Relaxed surfaces of FeNbO4 (Pmmn)

Miller indices refer to the conventional cell with roughly a = 6.6 Å, b = 6.7 Å, c = 6.1 Å. A slab's termination, or an adsorbate's site, needn't be the most stable one. Unless it was free, the lattice is the bulk crystal's, which may come from another functional.

A (010) slab (16 Fe, 16 Nb and 64 O atoms), relaxed in r2SCAN+U:
96
Lattice="6.6177 0 0 0 12.1871 0 0 0 27.3523" pbc="T T F"
O 0 3.04 7.211
O 0 9.133 7.211
O 0 6.04 7.323
O 0 12.134 7.323
Nb 0 4.491 8.288
Nb 0 10.584 8.288
Fe 0 1.53 8.463
O 2.056 1.463 8.528
O 4.562 1.463 8.528
O 2.061 4.588 8.528
O 4.556 4.588 8.528
Fe 0 7.624 8.463
O 2.056 7.556 8.528
O 4.562 7.556 8.528
O 2.061 10.681 8.527
O 4.556 10.681 8.527
Nb 3.309 0.025 8.894
Fe 3.309 3.01 8.905
Nb 3.309 6.118 8.894
Fe 3.309 9.104 8.905
O 0 3.048 9.838
O 0 9.142 9.838
O 0 6.077 9.928
O 0 12.171 9.928
O 3.309 0.012 10.717
O 3.309 6.106 10.717
O 3.309 3.005 10.781
O 3.309 9.099 10.781
Fe 0 3.043 11.727
Fe 0 9.136 11.727
Nb 0 6.028 11.777
Nb 0 12.122 11.777
O 1.323 1.476 11.986
O 5.295 1.476 11.986
O 1.308 4.604 11.972
O 5.31 4.604 11.972
O 1.323 7.57 11.986
O 5.295 7.57 11.986
O 1.308 10.698 11.972
O 5.31 10.698 11.972
Fe 3.309 4.546 12.093
Fe 3.309 10.64 12.093
Nb 3.309 1.604 12.276
Nb 3.309 7.697 12.276
O 3.309 0.025 13.335
O 3.309 6.118 13.335
O 3.309 3.051 13.42
O 3.309 9.144 13.42
O 0 3.043 13.932
O 0 9.136 13.932
O 0 6.069 14.017
O 0 12.162 14.017
Nb 0 4.49 15.077
Nb 0 10.583 15.077
Fe 0 1.547 15.259
Fe 0 7.641 15.259
O 2.001 1.489 15.38
O 4.617 1.489 15.38
O 1.986 4.617 15.366
O 4.632 4.617 15.366
O 2.001 7.583 15.381
O 4.617 7.583 15.381
O 1.986 10.711 15.366
O 4.632 10.711 15.366
Nb 3.309 0.065 15.575
Fe 3.309 3.051 15.625
Nb 3.309 6.159 15.575
Fe 3.309 9.145 15.625
O 0 3.088 16.571
O 0 6.081 16.635
O 0 9.182 16.571
O 0 12.175 16.635
O 3.309 0.016 17.424
O 3.309 6.11 17.424
O 3.309 3.045 17.514
O 3.309 9.139 17.514
Fe 0 3.083 18.447
Fe 0 9.177 18.448
Nb 0 6.069 18.459
Nb 0 12.162 18.458
O 1.248 1.506 18.825
O 5.37 1.506 18.825
O 1.253 4.63 18.824
O 5.365 4.63 18.824
O 1.247 7.599 18.825
O 5.37 7.599 18.825
O 1.253 10.724 18.824
O 5.365 10.724 18.824
Fe 3.309 4.564 18.89
Fe 3.309 10.657 18.89
Nb 3.309 1.603 19.064
Nb 3.309 7.696 19.064
O 3.309 0.053 20.029
O 3.309 6.147 20.029
O 3.309 3.054 20.141
O 3.309 9.147 20.141

A (100) slab (16 Fe, 16 Nb and 64 O atoms), relaxed in r2SCAN+U:
96
Lattice="6.6314 0 0 0 12.1871 0 0 0 27.3306" pbc="T T F"
O 0 4.579 7.223
O 0 10.672 7.223
O 0 1.494 7.335
O 0 7.588 7.335
Nb 0 6.039 8.296
Nb 0 12.132 8.296
Fe 0 3.072 8.472
O 2.064 3.074 8.542
O 4.568 3.074 8.542
O 2.07 6.032 8.504
O 4.562 6.032 8.504
Fe 0 9.165 8.472
O 2.064 9.167 8.542
O 4.568 9.167 8.542
O 2.07 12.125 8.504
O 4.562 12.125 8.504
Fe 3.316 1.512 8.88
Nb 3.316 4.511 8.906
Fe 3.316 7.606 8.88
Nb 3.316 10.604 8.906
O 0 1.487 9.921
O 0 4.589 9.857
O 0 7.58 9.921
O 0 10.682 9.857
O 3.316 4.571 10.735
O 3.316 10.664 10.735
O 3.316 1.479 10.753
O 3.316 7.572 10.753
Fe 0 4.581 11.745
Fe 0 10.675 11.744
Nb 0 1.611 11.773
Nb 0 7.705 11.773
O 1.325 0.038 11.992
O 5.306 0.038 11.992
O 1.312 3.009 11.957
O 5.32 3.009 11.957
O 1.325 6.132 11.992
O 5.306 6.132 11.992
O 1.312 9.102 11.957
O 5.32 9.102 11.957
Fe 3.316 3.016 12.089
Fe 3.316 9.11 12.089
Nb 3.316 0.069 12.258
Nb 3.316 6.162 12.258
O 3.316 4.592 13.331
O 3.316 10.686 13.331
O 3.316 1.518 13.407
O 3.316 7.612 13.408
O 0 4.575 13.923
O 0 10.669 13.923
O 0 1.501 14
O 0 7.595 14
Nb 0 6.025 15.073
Nb 0 12.118 15.073
Fe 0 3.077 15.242
Fe 0 9.171 15.242
O 1.991 6.055 15.339
O 4.641 6.055 15.339
O 1.991 12.149 15.338
O 4.641 12.149 15.338
O 2.004 3.085 15.374
O 4.627 3.085 15.374
O 2.004 9.179 15.374
O 4.627 9.179 15.374
Fe 3.316 1.512 15.586
Nb 3.316 4.483 15.558
Fe 3.316 7.606 15.586
Nb 3.316 10.576 15.558
O 0 1.523 16.596
O 0 4.615 16.577
O 0 7.616 16.596
O 0 10.709 16.577
O 3.316 4.607 17.41
O 3.316 10.7 17.41
O 3.316 1.505 17.473
O 3.316 7.599 17.473
Nb 0 1.583 18.424
Nb 0 7.676 18.424
Fe 0 4.581 18.45
Fe 0 10.675 18.45
O 1.246 0.062 18.827
O 5.385 0.062 18.827
O 1.252 3.02 18.789
O 5.379 3.02 18.789
O 1.246 6.155 18.827
O 5.385 6.155 18.827
O 1.252 9.113 18.789
O 5.379 9.113 18.789
Fe 3.316 3.022 18.859
Fe 3.316 9.116 18.859
Nb 3.316 0.055 19.035
Nb 3.316 6.148 19.035
O 3.316 4.599 19.996
O 3.316 10.693 19.996
O 3.316 1.515 20.108
O 3.316 7.609 20.108
